Relaxed point defects in Zr2TaC3 (I4/mmm)

Each is one defect in a periodic cell, named by the atoms that it adds and removes. Nearby atoms may have rearranged, and its site needn't be the most stable one. Unless it was free, the lattice is the bulk crystal's, which may come from another functional.

Br in place of one C atom (BrC26Ta9Zr18), relaxed in r2SCAN:
54
Lattice="-4.9064 -4.9064 -6.9181 -4.9064 4.9064 -6.9181 4.9064 4.9064 -6.9181" pbc="T T T"
Zr -4.906 1.638 -16.13
Zr -1.632 1.632 -16.127
C -3.269 3.269 -16.061
Zr -1.638 4.906 -16.13
C -4.906 1.647 -13.836
C -1.601 1.601 -13.836
Ta -3.056 3.056 -13.836
C -1.647 4.906 -13.836
C -6.538 0 -11.599
C -3.274 0 -11.599
C 0 0 -11.612
C -3.269 3.269 -11.611
C 0 3.274 -11.599
C 0 6.538 -11.599
Zr -4.906 1.638 -11.543
Zr -1.632 1.632 -11.545
Zr -1.638 4.906 -11.543
Zr 0 0 -9.456
Zr -3.274 -3.274 -9.209
C -4.906 -1.632 -9.156
Zr -3.268 0 -9.212
C -4.906 1.632 -9.156
Zr -3.274 3.274 -9.209
Zr 0 3.268 -9.212
Zr 3.274 3.274 -9.209
C -1.632 4.906 -9.156
C 1.632 4.906 -9.156
C -1.638 -1.638 -9.143
C -1.638 1.638 -9.143
C 1.638 1.638 -9.143
C -3.305 -3.305 -6.918
Ta -1.85 -1.85 -6.918
Ta -4.906 -1.582 -6.918
C -3.26 0 -6.918
Br 0 0 -6.918
Ta -4.906 1.582 -6.918
Ta -1.85 1.85 -6.918
Ta 1.85 1.85 -6.918
C -3.305 3.305 -6.918
C 0 3.26 -6.918
C 3.305 3.305 -6.918
Ta -1.582 4.906 -6.918
Ta 1.582 4.906 -6.918
C -1.638 -1.638 -4.693
C -1.638 1.638 -4.693
C 1.638 1.638 -4.693
Zr -3.274 -3.274 -4.627
Zr -3.268 0 -4.625
Zr -3.274 3.274 -4.627
Zr 0 3.268 -4.625
Zr 3.274 3.274 -4.627
Zr 0 0 -4.38
C 0 0 -2.224
Ta 0 0 0
